Relaxed surfaces of Sr2Ba4C9 (C2/m)

Miller indices refer to the conventional cell with roughly a = 10.8 Å, b = 12.3 Å, c = 4.4 Å, beta = 96.1°. A slab's termination, or an adsorbate's site, needn't be the most stable one. Unless it was free, the lattice is the bulk crystal's, which may come from another functional.

A (001) slab with O added as an adsorbate (8 Ba, 18 C, 1 O and 4 Sr atoms), relaxed in r2SCAN with the first 15 atoms held:
31
Lattice="8.1701 0 0 -1.0865 8.0976 0 0 0 22.698" pbc="T T F"
Ba 7.532 2.486 6.647
Ba 1.462 7.796 6.647
Sr 4.486 5.128 6.905
C 6.265 7.162 7.104
C 4.266 1.906 7.23
C 1.322 4.482 7.23
C 7.017 8.022 7.753
C 4.992 2.731 7.952
C 2.043 5.311 7.952
C 0.695 0.795 8.451
C 5.777 3.568 8.658
C 2.768 6.2 8.658
Ba 5.59 0.189 9.107
Sr 2.424 2.771 9.058
Ba -0.556 5.565 9.107
Ba 7.302 2.113 11.168
Sr 4.399 5.076 11.168
Ba 1.087 7.649 11.159
C 4.002 1.653 11.355
C 0.768 4.242 11.485
C 1.641 5.028 12.126
C 6.057 7.14 12.105
C 4.696 2.472 12.15
C 2.466 5.754 12.849
C 6.922 7.888 12.765
C 5.358 3.262 12.977
C 0.704 0.725 13.256
Sr 2.358 2.807 13.298
Ba 7.332 5.096 13.666
Ba 3.7 8.085 13.667
O 1.984 0.44 13.764

A (001) slab with O added as an adsorbate (8 Ba, 18 C, 1 O and 4 Sr atoms), relaxed in r2SCAN with the first 15 atoms held:
31
Lattice="8.1701 0 0 -1.0865 8.0976 0 0 0 22.698" pbc="T T F"
Ba 7.532 2.486 6.647
Ba 1.462 7.796 6.647
Sr 4.486 5.128 6.905
C 6.265 7.162 7.104
C 4.266 1.906 7.23
C 1.322 4.482 7.23
C 7.017 8.022 7.753
C 4.992 2.731 7.952
C 2.043 5.311 7.952
C 0.695 0.795 8.451
C 5.777 3.568 8.658
C 2.768 6.2 8.658
Ba 5.59 0.189 9.107
Sr 2.424 2.771 9.058
Ba -0.556 5.565 9.107
Ba 7.366 2.125 11.092
Sr 4.413 5.073 11.126
Ba 1.097 7.606 11.092
C 3.993 1.562 11.475
C 0.982 4.194 11.485
C 6.166 7.082 11.843
C 4.74 2.45 12.148
C 1.769 5.05 12.154
C 6.852 7.859 12.725
C 5.462 3.275 12.881
C 2.498 5.875 12.881
C 0.573 0.679 13.261
Sr 2.414 2.786 13.34
Ba 4.116 8.093 13.55
Ba 7.44 5.18 13.552
O 1.016 1.142 14.418

A (001) slab with O added as an adsorbate (8 Ba, 18 C, 1 O and 4 Sr atoms), relaxed in r2SCAN with the first 15 atoms held:
31
Lattice="8.1701 0 0 -1.0865 8.0976 0 0 0 22.698" pbc="T T F"
Ba 7.532 2.486 6.647
Ba 1.462 7.796 6.647
Sr 4.486 5.128 6.905
C 6.265 7.162 7.104
C 4.266 1.906 7.23
C 1.322 4.482 7.23
C 7.017 8.022 7.753
C 4.992 2.731 7.952
C 2.043 5.311 7.952
C 0.695 0.795 8.451
C 5.777 3.568 8.658
C 2.768 6.2 8.658
Ba 5.59 0.189 9.107
Sr 2.424 2.771 9.058
Ba -0.556 5.565 9.107
Ba 1.241 7.631 11.112
Ba 7.309 2.086 11.154
C 1.074 4.035 11.17
Sr 4.479 4.92 11.153
C 4.14 1.497 11.698
C 6.141 6.95 11.792
C 1.695 4.818 11.994
C 4.825 2.431 12.399
C 6.898 7.807 12.515
C 2.301 5.588 12.959
C 5.524 3.325 13.062
C 0.572 0.565 13.172
Sr 2.381 2.72 13.454
Ba 4.211 7.88 13.613
Ba -0.531 5.32 13.696
O 2.078 5.078 14.283

A (001) slab with O added as an adsorbate (8 Ba, 18 C, 1 O and 4 Sr atoms), relaxed in r2SCAN with the first 15 atoms held:
31
Lattice="8.1701 0 0 -1.0865 8.0976 0 0 0 22.698" pbc="T T F"
Ba 7.532 2.486 6.647
Ba 1.462 7.796 6.647
Sr 4.486 5.128 6.905
C 6.265 7.162 7.104
C 4.266 1.906 7.23
C 1.322 4.482 7.23
C 7.017 8.022 7.753
C 4.992 2.731 7.952
C 2.043 5.311 7.952
C 0.695 0.795 8.451
C 5.777 3.568 8.658
C 2.768 6.2 8.658
Ba 5.59 0.189 9.107
Sr 2.424 2.771 9.058
Ba -0.556 5.565 9.107
Ba 7.322 2.118 11.106
Sr 4.457 4.906 11.162
Ba 1.291 7.584 11.166
C 1.188 3.989 11.363
C 4.135 1.56 11.661
C 6.19 6.864 11.724
C 1.781 4.884 12.106
C 4.847 2.453 12.396
C 6.869 7.797 12.431
C 2.536 5.697 12.905
C 0.463 0.595 13.106
C 5.579 3.304 13.073
Sr 2.324 2.535 13.332
Ba 4.208 7.904 13.573
Ba -0.599 5.408 13.666
O 1.899 6.69 13.688

A (001) slab (8 Ba, 18 C and 4 Sr atoms), relaxed in r2SCAN with the first 15 atoms held:
30
Lattice="8.1701 0 0 -1.0865 8.0976 0 0 0 22.698" pbc="T T F"
Ba 7.532 2.486 6.647
Ba 1.462 7.796 6.647
Sr 4.486 5.128 6.905
C 6.265 7.162 7.104
C 4.266 1.906 7.23
C 1.322 4.482 7.23
C 7.017 8.022 7.753
C 4.992 2.731 7.952
C 2.043 5.311 7.952
C 0.695 0.795 8.451
C 5.777 3.568 8.658
C 2.768 6.2 8.658
Ba 5.59 0.189 9.107
Sr 2.424 2.771 9.058
Ba -0.556 5.565 9.107
Ba 7.333 2.207 11.09
Sr 4.355 5.002 11.137
Ba 1.187 7.581 11.088
C 4.009 1.569 11.534
C 0.994 4.207 11.542
C 6.084 6.982 11.745
C 4.734 2.459 12.24
C 1.785 5.042 12.246
C 6.846 7.85 12.447
C 5.452 3.289 12.963
C 2.516 5.863 12.965
C 0.516 0.61 13.098
Sr 2.293 2.646 13.29
Ba 4.227 8.075 13.547
Ba 7.413 5.286 13.55

A (001) slab with S added as an adsorbate (8 Ba, 18 C, 1 S and 4 Sr atoms), relaxed in r2SCAN with the first 15 atoms held:
31
Lattice="8.1701 0 0 -1.0865 8.0976 0 0 0 22.698" pbc="T T F"
Ba 7.532 2.486 6.647
Ba 1.462 7.796 6.647
Sr 4.486 5.128 6.905
C 6.265 7.162 7.104
C 4.266 1.906 7.23
C 1.322 4.482 7.23
C 7.017 8.022 7.753
C 4.992 2.731 7.952
C 2.043 5.311 7.952
C 0.695 0.795 8.451
C 5.777 3.568 8.658
C 2.768 6.2 8.658
Ba 5.59 0.189 9.107
Sr 2.424 2.771 9.058
Ba -0.556 5.565 9.107
Ba 7.414 2.219 11.074
Sr 4.324 5.066 11.122
Ba 1.124 7.52 11.13
C 3.916 1.618 11.312
C 0.977 4.246 11.616
C 6.075 6.994 11.754
C 4.622 2.378 12.092
C 1.792 5.072 12.309
C 6.834 7.861 12.463
C 5.389 3.16 12.886
C 2.553 5.906 12.98
C 0.506 0.624 13.113
Sr 2.302 2.696 13.428
Ba 7.323 5.239 13.622
Ba 5.36 0.063 13.662
S 5.078 3.131 14.687

A (001) slab with S added as an adsorbate (8 Ba, 18 C, 1 S and 4 Sr atoms), relaxed in r2SCAN with the first 15 atoms held:
31
Lattice="8.1701 0 0 -1.0865 8.0976 0 0 0 22.698" pbc="T T F"
Ba 7.532 2.486 6.647
Ba 1.462 7.796 6.647
Sr 4.486 5.128 6.905
C 6.265 7.162 7.104
C 4.266 1.906 7.23
C 1.322 4.482 7.23
C 7.017 8.022 7.753
C 4.992 2.731 7.952
C 2.043 5.311 7.952
C 0.695 0.795 8.451
C 5.777 3.568 8.658
C 2.768 6.2 8.658
Ba 5.59 0.189 9.107
Sr 2.424 2.771 9.058
Ba -0.556 5.565 9.107
Sr 4.345 5.003 11.1
Ba 1.225 7.546 11.084
Ba 7.391 2.169 11.157
C 4.067 1.454 11.456
C 1.048 4.2 11.505
C 6.145 6.944 11.778
C 4.728 2.411 12.129
C 1.814 5.037 12.238
C 6.879 7.761 12.485
C 5.356 3.299 12.863
C 2.545 5.843 12.975
C 0.627 0.539 13.1
Sr 2.399 2.693 13.319
Ba 5.271 0.037 13.629
Ba 7.446 5.04 13.636
S -0.029 1.571 14.475
